Relaxed structures: Cmcm CaSO4(100) on Pbcn MgTe2O5(010)

1 cell of CaSO4(100) on 1 of MgTe2O5(010), with [010] along [001]; the film is strained by +3.5% and −3.9% in the plane and +0.9% along its normal. The learned potential PET-MAD placed the film on the substrate, for up to three pairs of terminations. DFT then relaxed up to 6 Å on each side of the interface, with the rest of the substrate held and the rest of the film rigid, and the same atoms of each slab alone.

The interface (12 Ca, 8 Mg, 88 O, 12 S and 16 Te atoms), relaxed in r2SCAN+rVV10:
136
Lattice="5.9394 0 0 0 7.2171 0 0 0 56" pbc="T T F"
O 0.073 1.145 7.34
O 2.891 6.09 7.344
O 1.482 3.613 7.391
Mg 4.453 0.007 7.695
Te 0.037 2.694 8.357
Te 2.926 4.534 8.351
O 3.909 1.411 8.964
O 4.997 5.818 8.96
O 1.053 2.221 9.89
O 1.913 4.995 9.89
Te 2.944 0.961 10.506
Te 0.027 6.255 10.503
O 4.457 0.005 11.432
O 3.236 2.546 11.444
O 5.671 4.669 11.439
Mg 1.484 3.606 11.498
Mg 4.455 3.609 12.731
O 1.485 0 12.784
O 0.295 2.534 12.831
O 2.674 4.683 12.831
Te 0.035 0.96 13.773
Te 2.935 6.257 13.773
O 4.059 2.232 14.298
O 4.85 4.985 14.298
O 1.09 1.376 15.26
O 1.88 5.841 15.26
Te 3.004 2.648 15.786
Te 5.905 4.569 15.786
O 3.265 1.075 16.728
O 5.644 6.142 16.728
Mg 1.485 0 16.828
O 4.455 3.609 16.775
Mg 4.455 0 18.024
O 0.295 1.075 18.124
O 1.485 3.609 18.077
O 2.674 6.142 18.124
Te 0.035 2.648 19.067
Te 2.935 4.569 19.067
O 4.059 1.376 19.592
O 4.85 5.841 19.592
O 1.09 2.232 20.554
O 1.88 4.985 20.554
Te 3.004 0.96 21.079
Te 5.905 6.257 21.079
O 3.265 2.534 22.022
O 5.644 4.683 22.022
O 4.455 0 22.068
Mg 1.485 3.609 22.121
Mg 4.473 3.614 23.335
O 1.549 0.043 23.417
O 0.296 2.523 23.414
O 2.696 4.67 23.42
Te 5.875 0.952 24.337
Te 2.898 6.233 24.399
O 4.057 2.167 24.808
O 4.84 4.858 25.078
O 1.757 5.786 25.823
O 0.802 1.39 25.932
Te 3.014 2.589 26.326
Te 5.872 4.464 26.584
O 3.162 0.96 27.152
Mg 1.418 7.188 27.211
O 4.425 3.381 27.472
O 5.63 6.022 27.578
O 1.968 2.889 28.77
O 1.944 6.204 28.877
O 0.22 1.42 29.596
Ca 4.021 2.57 29.845
S 1.042 2.628 29.882
O 3.735 0.171 30.019
O 0.113 3.771 30.023
O 3.697 5.003 30.02
S 2.854 6.206 30.042
Ca 5.781 6.159 29.985
O 1.845 2.442 31.108
O 1.98 6.213 31.234
O 4.899 2.421 32.256
O 4.936 6.1 32.278
O 3.132 1.253 33.447
S 4.015 2.438 33.445
O 3.153 3.641 33.425
O 0.735 0.048 33.506
Ca 1.054 2.455 33.455
O 0.735 4.873 33.451
Ca 2.827 6.064 33.493
S 5.808 6.071 33.471
O 4.868 2.439 34.659
O 4.928 6.046 34.659
O 1.898 2.437 35.776
O 1.959 6.047 35.775
O 3.686 0.035 36.969
O 0.172 1.232 36.971
S 1.028 2.438 36.969
Ca 4.011 2.437 36.969
O 0.171 3.643 36.966
O 3.685 4.841 36.968
S 2.829 6.046 36.969
Ca 5.785 6.046 36.969
O 1.898 2.439 38.162
O 1.958 6.046 38.161
O 4.868 2.437 39.279
O 4.928 6.047 39.278
O 0.716 0.035 40.472
O 3.142 1.232 40.473
Ca 1.042 2.437 40.472
S 3.997 2.438 40.472
O 3.141 3.643 40.469
O 0.716 4.841 40.471
Ca 2.815 6.046 40.472
S 5.799 6.046 40.471
O 4.868 2.439 41.665
O 4.928 6.046 41.664
O 1.898 2.437 42.782
O 1.959 6.047 42.781
O 3.689 0.025 43.991
O 0.167 1.243 43.993
S 1.034 2.438 43.978
Ca 4.018 2.438 43.996
O 0.168 3.634 43.988
O 3.69 4.851 43.989
S 2.823 6.047 43.978
Ca 5.777 6.046 43.997
O 1.916 2.44 45.169
O 1.942 6.046 45.169
O 4.777 2.441 46.292
O 5.02 6.05 46.293
Ca 1.011 2.443 47.393
Ca 2.842 6.051 47.391
O 0.743 0.017 47.629
O 3.113 1.26 47.631
S 4.016 2.442 47.578
O 3.114 3.625 47.625
O 0.742 4.869 47.633
S 5.779 6.051 47.582
O 4.99 2.444 48.664
O 4.803 6.053 48.666

The strained slab of Cmcm CaSO4(100) alone (12 Ca, 48 O and 12 S atoms), relaxed in r2SCAN+rVV10:
72
Lattice="5.9394 0 0 0 7.2171 0 0 0 33.6" pbc="T T F"
O 2.014 2.437 6.858
O 1.841 6.045 6.857
O 3.716 0.011 7.897
O 0.14 1.253 7.895
S 1.042 2.436 7.945
O 0.141 3.619 7.898
O 3.716 4.861 7.895
S 2.813 6.045 7.943
Ca 3.981 2.436 8.121
Ca 5.814 6.045 8.12
O 1.804 2.435 9.232
O 2.053 6.044 9.231
O 4.917 6.04 10.35
O 4.879 2.433 10.351
O 0.724 0.018 11.534
O 3.132 1.237 11.534
Ca 1.044 2.432 11.523
S 3.999 2.432 11.544
O 3.132 3.628 11.534
O 0.725 4.845 11.532
Ca 2.813 6.041 11.522
S 5.797 6.04 11.544
O 4.868 2.432 12.739
O 4.928 6.039 12.739
O 1.899 2.43 13.856
O 1.959 6.04 13.855
O 3.686 0.028 15.049
S 1.028 2.431 15.049
Ca 4.011 2.43 15.049
O 0.171 3.636 15.047
O 3.685 4.834 15.048
S 2.829 6.039 15.049
Ca 5.785 6.039 15.049
O 0.172 1.225 15.051
O 1.898 2.432 16.242
O 1.958 6.039 16.242
O 4.868 2.43 17.359
O 4.929 6.04 17.358
O 3.141 3.636 18.549
O 0.716 0.028 18.552
O 3.142 1.225 18.554
Ca 1.042 2.43 18.552
S 3.997 2.431 18.552
O 0.716 4.834 18.551
Ca 2.816 6.039 18.552
S 5.799 6.039 18.552
O 4.868 2.432 19.745
O 4.928 6.039 19.744
O 1.899 2.43 20.862
O 1.959 6.04 20.861
O 3.69 0.018 22.071
O 0.167 1.236 22.073
S 1.034 2.431 22.058
Ca 4.018 2.431 22.076
O 0.168 3.627 22.068
O 3.69 4.844 22.069
S 2.823 6.04 22.058
Ca 5.778 6.039 22.077
O 1.916 2.433 23.25
O 1.942 6.039 23.249
O 4.777 2.434 24.372
O 5.02 6.043 24.373
Ca 1.011 2.436 25.473
Ca 2.842 6.044 25.471
O 0.743 0.01 25.709
O 3.113 1.253 25.711
S 4.016 2.436 25.659
O 3.114 3.618 25.705
O 0.742 4.862 25.713
S 5.779 6.045 25.662
O 4.99 2.437 26.744
O 4.804 6.046 26.746
